Relaxed structures: P-3m1 La2O2Se(01-11) on R-3m KLaO2(10-14)

4 cells of La2O2Se(01-11) on 5 of KLaO2(10-14), with [2-1-10] along [3-2-1-1]; the film is strained by +4.3% and +2.5% in the plane and −1.9% along its normal. The learned potential PET-MAD placed the film on the substrate, for up to three pairs of terminations. DFT then relaxed up to 6 Å on each side of the interface, with the rest of the substrate held and the rest of the film rigid, and the same atoms of each slab alone.

The interface (35 K, 83 La, 118 O and 24 Se atoms), relaxed in r2SCAN+rVV10:
260
Lattice="3.7033 7.5034 0 -14.8132 7.5034 0 0 0 50.4" pbc="T T F"
K -7.402 4.115 7.674
K -3.699 4.115 7.674
K 0.004 4.115 7.674
K -11.106 11.619 7.674
K -7.402 11.619 7.674
La -0.001 0.26 7.834
O -9.26 6.309 7.769
O -5.557 6.309 7.769
O -1.853 6.309 7.769
O 1.85 6.309 7.769
La -11.111 7.763 7.834
La -7.407 7.763 7.834
La -3.704 7.763 7.834
La -0.001 7.763 7.834
O -9.26 13.813 7.769
O -1.853 1.926 8.019
O -12.962 9.43 8.019
O -9.259 9.43 8.019
O -5.556 9.43 8.019
O -1.853 9.43 8.019
O 0.002 0.546 10.169
O -11.108 8.05 10.169
O -7.404 8.05 10.169
O -3.701 8.05 10.169
O 0.002 8.05 10.169
La -1.855 2.17 10.374
K -9.257 5.883 10.435
K -5.553 5.883 10.435
K -1.85 5.883 10.435
K 1.853 5.883 10.435
La -12.965 9.673 10.374
La -9.261 9.673 10.374
La -5.558 9.673 10.374
La -1.855 9.673 10.374
K -9.257 13.386 10.435
O -3.704 3.742 10.615
O -0.001 3.742 10.615
O -11.111 11.245 10.615
O -7.408 11.245 10.615
O -3.704 11.245 10.615
O -1.852 2.35 12.849
O -12.961 9.854 12.849
O -9.258 9.854 12.849
O -5.555 9.854 12.849
O -1.852 9.854 12.849
K 0 0.192 13.045
La -7.407 3.944 13.045
La -3.703 3.944 13.045
La 0 3.944 13.045
K -11.11 7.696 13.045
K -7.407 7.696 13.045
K -3.703 7.696 13.045
K 0 7.696 13.045
La -11.11 11.448 13.045
La -7.407 11.448 13.045
O -9.258 5.538 13.24
O -5.555 5.538 13.24
O -1.852 5.538 13.24
O 1.852 5.538 13.24
O -9.258 13.042 13.24
O -7.407 4.178 15.485
O -3.703 4.178 15.485
O 0 4.178 15.485
O -11.11 11.681 15.485
O -7.407 11.681 15.485
K -1.852 2.02 15.68
La -9.258 5.772 15.68
La -5.555 5.772 15.68
La -1.852 5.772 15.68
La 1.852 5.772 15.68
K -12.961 9.524 15.68
K -9.258 9.524 15.68
K -5.555 9.524 15.68
K -1.852 9.524 15.68
La -9.258 13.275 15.68
O -11.11 7.366 15.875
O -7.407 7.366 15.875
O -3.703 7.366 15.875
O 0 7.366 15.875
O -11.11 14.87 15.875
O -9.258 6.005 18.12
O -5.555 6.005 18.12
O -1.852 6.005 18.12
O 1.852 6.005 18.12
O -9.258 13.509 18.12
La 0 0.096 18.315
K -7.407 3.848 18.315
K -3.703 3.848 18.315
K 0 3.848 18.315
La -11.11 7.6 18.315
La -7.407 7.6 18.315
La -3.703 7.6 18.315
La 0 7.6 18.315
K -11.11 11.351 18.315
K -7.407 11.351 18.315
O -1.852 1.69 18.511
O -12.961 9.194 18.511
O -9.258 9.194 18.511
O -5.555 9.194 18.511
O -1.852 9.194 18.511
O -7.485 7.734 20.733
O -3.648 7.769 20.727
O 0.021 0.356 20.79
K -5.618 5.578 20.771
O -11.188 7.781 20.81
O 0.054 7.832 20.776
K -1.868 5.722 20.896
La -1.822 9.376 20.944
K -9.244 13.12 20.888
La -1.819 1.996 20.961
K -9.241 5.534 20.983
K 1.915 5.727 20.98
La -5.571 9.289 20.974
La -9.291 9.354 21.016
La -12.98 9.482 20.988
O -3.662 3.56 21.108
O 0.015 3.678 21.153
O -3.741 10.85 21.225
O -7.424 10.959 21.249
O -11.092 11.064 21.3
O -5.698 5.073 23.181
O -1.755 2.429 23.306
O -5.605 9.314 23.307
O -13.124 9.803 23.346
O -9.426 9.408 23.368
O -1.603 9.588 23.352
La -3.773 3.903 23.475
La -0.015 4.022 23.581
K -7.555 7.061 23.556
La -3.556 10.939 23.624
K -0.14 0.182 23.697
K -3.936 7.345 23.735
K -11.28 7.355 23.702
K 0.096 7.667 23.673
La -7.316 10.886 23.703
La -11.13 11.146 23.737
O 1.91 5.467 24.018
O -9.134 4.836 24.102
O -2.055 5.467 24.234
O -9.114 12.139 24.593
O -0.147 4.491 26.106
O 1.481 8.409 26.078
O -6.877 10.597 26.117
O -8.573 6.989 26.202
La -8.743 4.636 26.535
Se -5.397 4.994 26.461
La 1.624 6.056 26.48
Se -3.605 8.973 26.533
La -0.369 2.266 26.741
La -2.18 5.619 26.664
Se -13.722 7.087 26.672
La -6.751 8.328 26.733
Se -11.836 10.644 26.705
La -8.833 11.706 26.911
La -0.46 9.406 26.98
La -10.5 7.892 27.136
O -0.478 7.069 27.567
O -2.318 3.328 27.656
O -10.582 5.548 27.713
O -8.711 9.255 27.826
O 2.033 5.942 28.945
O 0.15 2.222 29.014
O -8.13 4.182 28.979
O -6.258 7.924 28.972
La -6.225 5.524 29.628
La -4.353 9.311 29.64
La -12.734 11.13 29.68
La -10.91 14.842 29.689
Se -3.112 6.227 29.754
Se -1.241 9.957 29.813
La 0.028 6.915 29.945
Se -11.413 8.158 29.902
Se -9.593 11.939 29.872
La -1.841 3.233 30.012
La -10.089 5.154 30.023
La -8.241 8.941 30.073
O 0.1 4.61 30.723
O -8.187 6.54 30.726
O 1.932 8.336 30.715
O -6.33 10.296 30.733
O -5.817 5.284 32.042
O -3.965 9.036 32.042
O -12.297 10.912 32.042
O -10.446 14.664 32.042
La -3.9 6.652 32.78
La -12.232 8.528 32.78
La -2.049 10.404 32.78
La -10.381 12.28 32.78
Se -2.592 3.654 32.932
Se -0.741 7.406 32.932
Se -9.073 9.281 32.932
Se -7.221 13.033 32.932
La -1.285 0.657 33.079
La 0.566 4.408 33.079
La -7.766 6.284 33.079
La -5.914 10.036 33.079
O 0.633 2.025 33.822
O -7.699 3.901 33.822
O 2.485 5.777 33.822
O -5.848 7.652 33.822
O -3.441 6.426 35.147
O -11.774 8.302 35.147
O -1.59 10.178 35.147
O -9.922 12.053 35.147
La -3.377 4.042 35.884
La -1.525 7.794 35.884
La -9.857 9.67 35.884
La -8.006 13.422 35.884
Se -0.217 4.796 36.036
Se -8.549 6.671 36.036
Se 1.635 8.547 36.036
Se -6.697 10.423 36.036
La -7.242 3.674 36.183
La -5.391 7.426 36.183
La -13.723 9.302 36.183
La -11.871 13.053 36.183
O -5.324 5.042 36.926
O -13.656 6.918 36.926
O -3.473 8.794 36.926
O -11.805 10.67 36.926
O -2.918 3.816 38.251
O -1.066 7.568 38.251
O -9.399 9.443 38.251
O -7.547 13.195 38.251
La -2.876 1.456 38.926
La -1.024 5.208 38.926
La -9.357 7.084 38.926
La -7.505 10.835 38.926
Se 0.294 2.194 39.112
Se 2.145 5.946 39.112
Se -6.187 7.822 39.112
Se -4.335 11.573 39.112
La -4.899 4.812 39.318
La -3.047 8.564 39.318
La -11.38 10.44 39.318
La -9.528 14.192 39.318
O -2.985 6.19 40.014
O -11.317 8.066 40.014
O -1.133 9.942 40.014
O -9.466 11.818 40.014
O -0.523 4.953 41.212
O -8.856 6.829 41.212
O 1.328 8.705 41.212
O -7.004 10.581 41.212
La -0.545 2.624 41.939
La -8.877 4.5 41.939
La 1.307 6.376 41.939
La -7.026 8.252 41.939
Se -5.724 5.238 42.334
La -2.498 5.94 42.313
La -10.831 7.816 42.313
Se -3.873 8.989 42.334
La -0.646 9.692 42.313
Se -12.205 10.865 42.334
La -8.979 11.568 42.313
Se -10.353 14.617 42.334
O -2.49 3.594 42.753
O -0.638 7.346 42.753
O -8.97 9.222 42.753
O -7.119 12.974 42.753

The strained slab of P-3m1 La2O2Se(01-11) alone (48 La, 48 O and 24 Se atoms), relaxed in r2SCAN+rVV10:
120
Lattice="3.7033 7.5034 0 -14.8132 7.5034 0 0 0 30.24" pbc="T T F"
O -0.37 4.872 6.833
O -8.702 6.747 6.834
O 1.482 8.623 6.833
O -6.851 10.499 6.834
Se -5.448 5.095 7.242
Se -3.596 8.847 7.242
Se -11.929 10.723 7.242
Se -10.077 14.475 7.242
La -0.357 2.527 7.272
La -8.69 4.403 7.272
La 1.494 6.279 7.272
La -6.838 8.154 7.272
La -2.323 5.845 7.641
La -10.656 7.721 7.641
La -0.472 9.597 7.641
La -8.804 11.472 7.641
O -2.333 3.514 8.369
O -0.482 7.266 8.369
O -8.814 9.142 8.369
O -6.962 12.893 8.369
O 0.143 2.267 9.573
O 1.995 6.018 9.574
O -6.338 7.894 9.574
O -4.486 11.646 9.573
La -6.272 5.517 10.269
La -4.42 9.269 10.27
La -12.753 11.145 10.269
La -10.901 14.897 10.269
Se -3.129 6.261 10.488
Se -11.462 8.137 10.488
Se -1.277 10.013 10.488
Se -9.61 11.889 10.488
La -1.829 3.254 10.662
La 0.023 7.006 10.662
La -8.309 8.882 10.662
La -6.458 12.633 10.662
O 0.092 4.635 11.354
O -8.24 6.51 11.354
O 1.944 8.386 11.354
O -6.388 10.262 11.354
O -5.855 5.293 12.677
O -4.004 9.045 12.677
O -12.336 10.921 12.677
O -10.484 14.673 12.677
La -3.939 6.662 13.415
La -12.271 8.538 13.415
La -2.087 10.413 13.415
La -10.419 12.289 13.415
Se -2.631 3.663 13.567
Se -0.779 7.415 13.567
Se -9.111 9.291 13.567
Se -7.26 13.042 13.567
La 0.528 4.418 13.714
La -7.804 6.293 13.714
La 2.38 8.169 13.714
La -5.953 10.045 13.714
O 0.594 2.034 14.457
O 2.446 5.786 14.457
O -5.886 7.661 14.457
O -4.035 11.413 14.457
O -3.48 6.435 15.782
O -11.812 8.311 15.782
O -1.628 10.187 15.782
O -9.961 12.063 15.782
La -3.415 4.052 16.519
La -1.563 7.803 16.519
La -9.896 9.679 16.519
La -8.044 13.431 16.519
Se -0.255 4.805 16.671
Se -8.588 6.681 16.671
Se 1.596 8.556 16.671
Se -6.736 10.432 16.671
La -5.429 7.435 16.818
La -13.761 9.311 16.818
La -3.578 11.187 16.818
La -11.91 13.063 16.818
O -5.363 5.051 17.562
O -3.511 8.803 17.562
O -11.843 10.679 17.562
O -9.992 14.431 17.562
O -2.956 3.825 18.886
O -1.105 7.577 18.886
O -9.437 9.453 18.886
O -7.585 13.204 18.886
La -1.063 5.217 19.561
La -9.395 7.093 19.561
La 0.789 8.969 19.561
La -7.543 10.845 19.561
Se 0.255 2.203 19.747
Se 2.107 5.955 19.747
Se -6.226 7.831 19.747
Se -4.374 11.583 19.747
La -4.937 4.822 19.953
La -3.086 8.573 19.953
La -11.418 10.449 19.953
La -9.567 14.201 19.953
O -3.024 6.199 20.649
O -11.356 8.075 20.649
O -1.172 9.951 20.649
O -9.504 11.827 20.649
O -0.562 4.962 21.847
O -8.894 6.838 21.847
O 1.29 8.714 21.847
O -7.043 10.59 21.847
La -0.583 2.634 22.574
La 1.268 6.385 22.574
La -7.064 8.261 22.574
La -5.213 12.013 22.574
La -2.537 5.949 22.948
La -10.869 7.825 22.948
La -0.685 9.701 22.948
La -9.017 11.577 22.948
Se -5.763 5.247 22.969
Se -3.911 8.999 22.969
Se -12.243 10.875 22.969
Se -10.392 14.626 22.969
O -2.528 3.603 23.388
O -0.676 7.355 23.388
O -9.009 9.231 23.388
O -7.157 12.983 23.388
